Relaxed structures from a DFT study of interstitial H next to interstitial O in HfO2 (P21/c); at a 3-fold site of O

They can include metastable forms, forms that only their symmetry keeps from distorting, and reference structures, such as a clean host or a free molecule. Many lattices were held, and may come from another functional. Learned potentials proposed many of the starting structures, and made any amorphous part.

A supercell with the defect (1 H, 32 Hf and 65 O atoms, charge +1), relaxed in r2SCAN:
98
Lattice="1.7293 0 -10.4475 9.3624 0 5.2101 -5.1136 -10.3633 0.0068" pbc="T T T"
Hf 0.403 -2.39 -9.381
O -1.468 -8.36 -9.334
Hf -2.551 -10.212 -8.886
H -1.774 -7.603 -8.801
O 4.37 -0.776 -8.726
O -0.755 -6.031 -8.631
O 1.067 -9.004 -7.944
O 1.049 -3.837 -7.939
O 1.557 -1.332 -7.75
O 1.572 -6.496 -7.733
O -1.791 -9.543 -6.998
O 3.357 -4.316 -7.019
Hf 5.077 -5.374 -6.751
Hf 5.076 -0.205 -6.76
Hf -0.034 -5.395 -6.739
Hf 2.201 -7.991 -6.304
Hf 2.181 -2.815 -6.306
Hf 7.295 -2.797 -6.324
O -1.204 -6.921 -6.043
O 3.929 -6.912 -6.039
O 3.908 -1.728 -6.049
O 0.622 -9.114 -5.349
O 5.731 -9.092 -5.29
O 0.612 -3.932 -5.326
O 5.722 -3.916 -5.329
O 1.109 -6.443 -5.118
O 6.228 -6.419 -5.115
O 1.104 -1.269 -5.148
O 6.212 -1.258 -5.122
O -2.17 -8.672 -4.45
O 2.916 -8.628 -4.404
O 2.915 -3.449 -4.405
O 8.039 -3.445 -4.427
Hf -0.456 -7.569 -4.143
Hf 4.632 -7.561 -4.128
Hf -0.465 -2.389 -4.135
Hf 4.632 -2.363 -4.135
Hf -3.402 -10.165 -3.77
Hf 1.754 -10.161 -3.711
Hf 1.749 -4.976 -3.692
Hf 6.863 -4.923 -3.697
O -1.646 -6.073 -3.404
O 3.487 -6.035 -3.425
O 3.444 -0.859 -3.394
O 8.603 -0.868 -3.443
O 0.222 -9.043 -2.738
O 5.276 -9.03 -2.705
O 0.184 -3.85 -2.716
O 5.29 -3.844 -2.721
O 0.67 -6.53 -2.505
O 5.816 -6.529 -2.521
O 0.707 -1.335 -2.519
O 5.782 -1.338 -2.504
O -2.378 -9.115 -2.127
O 2.493 -9.524 -1.794
O 2.473 -4.373 -1.776
O 7.605 -4.313 -1.804
Hf -0.897 -5.398 -1.525
Hf 4.226 -5.403 -1.525
Hf 4.238 -0.228 -1.519
Hf 9.313 -0.231 -1.548
Hf 1.344 -7.996 -1.107
Hf 6.418 -8.001 -1.075
Hf 1.349 -2.809 -1.102
Hf 6.425 -2.808 -1.086
O -2.865 -9.814 -0.905
O 3.154 -1.864 -0.878
O 3.076 -6.939 -0.822
O 8.156 -1.744 -0.822
O -2.072 -6.894 -0.721
O -0.243 -9.077 -0.108
O 4.844 -9.125 -0.104
O -0.238 -3.928 -0.11
O 4.875 -3.942 -0.098
O 5.362 -6.453 0.113
O 0.291 -6.414 0.104
O 0.244 -1.267 0.096
O 5.377 -1.231 0.104
O 2.059 -8.619 0.824
O 7.173 -3.454 0.817
O 2.052 -3.397 0.835
Hf 3.783 -7.553 1.094
Hf -1.178 -7.499 1.109
Hf 3.802 -2.368 1.072
Hf 0.911 -10.147 1.538
Hf 6.004 -4.968 1.525
Hf 0.911 -4.926 1.523
O 2.632 -6.014 1.783
O 7.757 -0.847 1.789
O 4.485 -9.037 2.527
O 4.434 -3.837 2.501
O 4.915 -6.515 2.726
O 4.917 -1.324 2.71
O 1.651 -9.502 3.435
O 6.738 -4.328 3.422
Hf 8.501 -0.211 3.693
Hf 5.526 -7.899 4.177
O 7.302 -1.729 4.384

A supercell with the defect (1 H, 32 Hf and 65 O atoms, charge +1), relaxed in HSE06:
98
Lattice="1.7293 0 -10.4475 9.3624 0 5.2101 -5.1136 -10.3633 0.0068" pbc="T T T"
Hf 0.398 -2.389 -9.383
O -1.465 -8.366 -9.346
Hf -2.553 -10.212 -8.88
H -1.767 -7.609 -8.817
O 4.358 -0.794 -8.707
O -0.767 -6.048 -8.615
O 1.079 -9.006 -7.952
O 1.06 -3.836 -7.947
O 1.558 -6.495 -7.728
O 1.548 -1.326 -7.743
O -1.782 -9.529 -7.011
O 3.368 -4.298 -7.036
Hf 5.071 -5.374 -6.751
Hf 5.072 -0.206 -6.759
Hf -0.039 -5.396 -6.739
Hf 2.205 -7.992 -6.304
Hf 2.185 -2.814 -6.305
Hf 7.299 -2.798 -6.324
O -1.216 -6.902 -6.024
O 3.916 -6.893 -6.019
O 3.898 -1.712 -6.03
O 0.633 -9.112 -5.357
O 5.739 -9.089 -5.295
O 0.623 -3.93 -5.335
O 5.734 -3.915 -5.337
O 1.098 -6.445 -5.111
O 6.221 -6.424 -5.11
O 1.095 -1.269 -5.14
O 6.2 -1.26 -5.113
O -2.162 -8.685 -4.465
O 2.928 -8.645 -4.423
O 2.926 -3.465 -4.422
O 8.05 -3.463 -4.446
Hf -0.462 -7.568 -4.143
Hf 4.629 -7.561 -4.128
Hf -0.469 -2.388 -4.134
Hf 4.628 -2.362 -4.134
Hf -3.395 -10.163 -3.771
Hf 1.758 -10.159 -3.712
Hf 1.754 -4.976 -3.693
Hf 6.867 -4.923 -3.697
O -1.655 -6.086 -3.389
O 3.475 -6.054 -3.407
O 3.437 -0.87 -3.378
O 8.592 -0.886 -3.423
O 0.233 -9.044 -2.745
O 5.283 -9.032 -2.709
O 0.195 -3.853 -2.725
O 5.301 -3.845 -2.729
O 0.66 -6.528 -2.498
O 5.805 -6.527 -2.514
O 0.696 -1.334 -2.513
O 5.773 -1.337 -2.496
O -2.378 -9.119 -2.12
O 2.505 -9.505 -1.813
O 2.485 -4.356 -1.795
O 7.617 -4.296 -1.822
Hf -0.9 -5.398 -1.527
Hf 4.222 -5.404 -1.526
Hf 4.24 -0.232 -1.517
Hf 9.308 -0.23 -1.547
Hf 1.348 -7.996 -1.108
Hf 6.422 -8.001 -1.073
Hf 1.354 -2.81 -1.102
Hf 6.431 -2.81 -1.085
O -2.856 -9.797 -0.922
O 3.147 -1.852 -0.861
O 3.064 -6.921 -0.803
O 8.145 -1.725 -0.802
O -2.077 -6.884 -0.712
O -0.234 -9.074 -0.114
O 4.856 -9.125 -0.108
O -0.228 -3.925 -0.119
O 4.888 -3.941 -0.107
O 5.351 -6.455 0.12
O 0.28 -6.414 0.111
O 0.234 -1.266 0.104
O 5.368 -1.232 0.113
O 2.071 -8.638 0.804
O 7.186 -3.471 0.798
O 2.062 -3.415 0.817
Hf 3.778 -7.552 1.093
Hf -1.179 -7.498 1.108
Hf 3.798 -2.368 1.072
Hf 0.917 -10.147 1.539
Hf 6.008 -4.966 1.524
Hf 0.913 -4.924 1.523
O 2.618 -6.032 1.802
O 7.746 -0.865 1.809
O 4.496 -9.04 2.521
O 4.445 -3.84 2.493
O 4.903 -6.512 2.733
O 4.907 -1.323 2.719
O 1.663 -9.484 3.417
O 6.749 -4.312 3.404
Hf 8.499 -0.212 3.693
Hf 5.526 -7.894 4.177
O 7.291 -1.711 4.403

A supercell with the defect (1 H, 32 Hf and 65 O atoms, charge +1), relaxed in PBEsol:
98
Lattice="1.7293 0 -10.4475 9.3624 0 5.2101 -5.1136 -10.3633 0.0068" pbc="T T T"
Hf 0.407 -2.385 -9.381
O -1.469 -8.357 -9.341
Hf -2.552 -10.203 -8.884
H -1.747 -7.557 -8.816
O 4.368 -0.776 -8.722
O -0.77 -6.049 -8.624
O 1.068 -9.006 -7.94
O 1.048 -3.838 -7.938
O 1.556 -1.333 -7.752
O 1.569 -6.496 -7.734
O -1.788 -9.543 -6.998
O 3.36 -4.316 -7.021
Hf 5.08 -5.379 -6.75
Hf 5.079 -0.211 -6.758
Hf -0.033 -5.402 -6.737
Hf 2.2 -7.996 -6.304
Hf 2.178 -2.82 -6.306
Hf 7.294 -2.802 -6.324
O -1.209 -6.919 -6.037
O 3.926 -6.911 -6.036
O 3.905 -1.727 -6.046
O 0.623 -9.115 -5.346
O 5.731 -9.094 -5.289
O 0.612 -3.934 -5.325
O 5.723 -3.916 -5.328
O 1.102 -1.27 -5.15
O 1.108 -6.443 -5.119
O 6.227 -6.418 -5.117
O 6.211 -1.258 -5.123
O -2.169 -8.672 -4.447
O 2.919 -8.629 -4.405
O 2.917 -3.451 -4.408
O 8.045 -3.45 -4.43
Hf -0.455 -7.565 -4.141
Hf 4.635 -7.557 -4.127
Hf -0.464 -2.385 -4.135
Hf 4.633 -2.357 -4.134
Hf -3.407 -10.161 -3.77
Hf 1.752 -10.157 -3.712
Hf 1.747 -4.972 -3.693
Hf 6.858 -4.918 -3.697
O -1.647 -6.072 -3.403
O 3.484 -6.036 -3.423
O 3.439 -0.861 -3.391
O 8.6 -0.87 -3.441
O 0.222 -9.043 -2.735
O 5.276 -9.03 -2.703
O 0.184 -3.851 -2.715
O 5.29 -3.843 -2.719
O 0.669 -6.532 -2.506
O 5.814 -6.53 -2.521
O 0.704 -1.338 -2.522
O 5.781 -1.339 -2.506
O -2.377 -9.113 -2.134
O 2.495 -9.524 -1.796
O 2.476 -4.372 -1.779
O 7.608 -4.312 -1.807
Hf -0.894 -5.403 -1.524
Hf 4.227 -5.408 -1.525
Hf 4.239 -0.23 -1.519
Hf 9.316 -0.237 -1.548
Hf 1.343 -8.001 -1.108
Hf 6.415 -8.006 -1.077
Hf 1.347 -2.813 -1.102
Hf 6.422 -2.813 -1.086
O -2.866 -9.815 -0.918
O 3.151 -1.862 -0.874
O 3.072 -6.939 -0.82
O 8.153 -1.744 -0.82
O -2.071 -6.895 -0.72
O -0.243 -9.078 -0.105
O 4.844 -9.126 -0.104
O -0.237 -3.928 -0.109
O 4.875 -3.943 -0.097
O 5.36 -6.452 0.111
O 0.291 -6.413 0.102
O 0.246 -1.265 0.096
O 5.377 -1.23 0.102
O 2.06 -8.619 0.822
O 7.175 -3.455 0.814
O 2.054 -3.397 0.833
Hf -1.172 -7.502 1.108
Hf 3.785 -7.548 1.095
Hf 3.803 -2.363 1.073
Hf 0.91 -10.144 1.538
Hf 6.001 -4.964 1.525
Hf 0.908 -4.922 1.523
O 2.629 -6.015 1.786
O 7.755 -0.847 1.791
O 4.484 -9.037 2.528
O 4.435 -3.837 2.503
O 4.914 -6.516 2.724
O 4.918 -1.326 2.71
O 1.653 -9.503 3.434
O 6.741 -4.328 3.42
Hf 8.505 -0.216 3.694
Hf 5.525 -7.904 4.18
O 7.301 -1.729 4.386

A supercell with the defect (1 H, 32 Hf and 65 O atoms, charge +1), relaxed in RPBE:
98
Lattice="1.7293 0 -10.4475 9.3624 0 5.2101 -5.1136 -10.3633 0.0068" pbc="T T T"
Hf 0.407 -2.391 -9.382
O -1.479 -8.341 -9.299
Hf -2.549 -10.212 -8.885
H -1.787 -7.565 -8.784
O 4.392 -0.742 -8.756
O -0.736 -6 -8.661
O 1.052 -9.003 -7.934
O 1.033 -3.836 -7.931
O 1.569 -1.343 -7.759
O 1.59 -6.5 -7.743
O -1.815 -9.584 -6.963
O 3.333 -4.357 -6.985
Hf 5.081 -5.374 -6.752
Hf 5.08 -0.206 -6.762
Hf -0.031 -5.396 -6.74
Hf 2.198 -7.991 -6.305
Hf 2.178 -2.818 -6.306
Hf 7.292 -2.796 -6.324
O -1.182 -6.957 -6.08
O 3.954 -6.95 -6.076
O 3.931 -1.766 -6.085
O 0.609 -9.118 -5.34
O 5.718 -9.096 -5.28
O 0.596 -3.937 -5.315
O 5.708 -3.92 -5.321
O 1.118 -1.267 -5.159
O 1.124 -6.439 -5.129
O 6.238 -6.411 -5.122
O 6.225 -1.254 -5.134
O -2.187 -8.645 -4.427
O 2.891 -8.59 -4.368
O 2.892 -3.418 -4.372
O 8.015 -3.408 -4.392
Hf -0.451 -7.57 -4.147
Hf 4.633 -7.558 -4.127
Hf -0.462 -2.388 -4.136
Hf 4.635 -2.364 -4.137
Hf -3.406 -10.165 -3.771
Hf 1.752 -10.162 -3.712
Hf 1.744 -4.975 -3.69
Hf 6.859 -4.921 -3.694
O 3.509 -5.995 -3.459
O 8.629 -0.829 -3.48
O -1.626 -6.044 -3.436
O 3.463 -0.834 -3.427
O 0.211 -9.041 -2.731
O 5.262 -9.026 -2.697
O 0.169 -3.843 -2.705
O 5.275 -3.839 -2.71
O 0.682 -6.535 -2.516
O 5.83 -6.532 -2.53
O 0.725 -1.336 -2.527
O 5.799 -1.342 -2.516
O -2.383 -9.12 -2.115
O 2.468 -9.564 -1.758
O 7.581 -4.35 -1.767
O 2.447 -4.411 -1.736
Hf -0.895 -5.4 -1.524
Hf 4.228 -5.402 -1.524
Hf 4.245 -0.228 -1.524
Hf 9.317 -0.232 -1.55
Hf 1.343 -7.997 -1.108
Hf 6.414 -8.002 -1.078
Hf 1.347 -2.806 -1.101
Hf 6.421 -2.809 -1.084
O -2.87 -9.835 -0.881
O 3.102 -6.978 -0.859
O 3.176 -1.894 -0.913
O 8.179 -1.782 -0.858
O -2.063 -6.912 -0.738
O -0.253 -9.083 -0.1
O 4.827 -9.128 -0.096
O -0.252 -3.933 -0.102
O 4.86 -3.947 -0.087
O 0.305 -6.412 0.092
O 5.377 -6.449 0.103
O 0.255 -1.266 0.089
O 5.392 -1.228 0.094
O 2.034 -8.578 0.861
O 2.028 -3.355 0.87
O 7.149 -3.417 0.853
Hf 3.788 -7.553 1.094
Hf -1.175 -7.502 1.106
Hf 3.805 -2.366 1.072
Hf 0.909 -10.147 1.537
Hf 6 -4.968 1.527
Hf 0.909 -4.927 1.521
O 2.659 -5.975 1.744
O 7.784 -0.807 1.752
O 4.471 -9.032 2.537
O 4.418 -3.831 2.51
O 4.93 -6.52 2.717
O 4.933 -1.328 2.699
O 1.627 -9.54 3.47
O 6.715 -4.361 3.455
Hf 8.503 -0.212 3.694
Hf 5.52 -7.902 4.181
O 7.325 -1.766 4.346
